Relaxed structures from a DFT study of Hf(OiPr)4 adsorbed on α-cristobalite SiO2(101) with 2.4 OSiMe3 and 2.4 OH per nm²

They can include metastable forms and reference structures, such as a clean host or a free molecule. Learned potentials proposed many of the starting structures, and made any amorphous part.

The free adsorbate (C12H28HfO4), relaxed in r2SCAN+rVV10:
45
C12H28HfO4
Hf -0.248 -0.197 -0.029
C 0.296 -3.715 1.623
C -0.922 -3.292 0.818
C -2.167 -3.176 1.682
O -0.669 -2.062 0.186
H 0.142 -4.692 2.086
H 0.489 -2.984 2.413
H 1.176 -3.77 0.98
H -1.104 -4.037 0.03
H -2.003 -2.436 2.469
H -2.408 -4.132 2.151
H -3.019 -2.858 1.081
C 1.59 1.677 2.874
C 0.082 1.545 2.741
C -0.592 2.887 2.51
O -0.226 0.674 1.682
H 2.046 0.699 3.033
H 1.854 2.324 3.713
H 2.007 2.105 1.959
H -0.32 1.101 3.663
H -1.667 2.757 2.383
H -0.192 3.352 1.605
H -0.418 3.562 3.35
C -2.777 2.674 -1.181
C -2.261 1.504 -2.002
C -1.357 1.956 -3.137
O -1.565 0.613 -1.17
H -1.937 3.229 -0.755
H -3.403 2.317 -0.362
H -3.366 3.356 -1.798
H -3.119 0.963 -2.426
H -1.89 2.618 -3.823
H -0.496 2.495 -2.734
H -0.99 1.096 -3.698
C 2.356 -0.094 -3.056
C 2.64 -0.31 -1.579
C 3.09 -1.731 -1.284
O 1.488 -0.011 -0.829
H 2.01 0.925 -3.232
H 1.577 -0.784 -3.389
H 3.251 -0.267 -3.655
H 3.429 0.387 -1.263
H 3.279 -1.856 -0.217
H 4.003 -1.974 -1.83
H 2.309 -2.436 -1.58
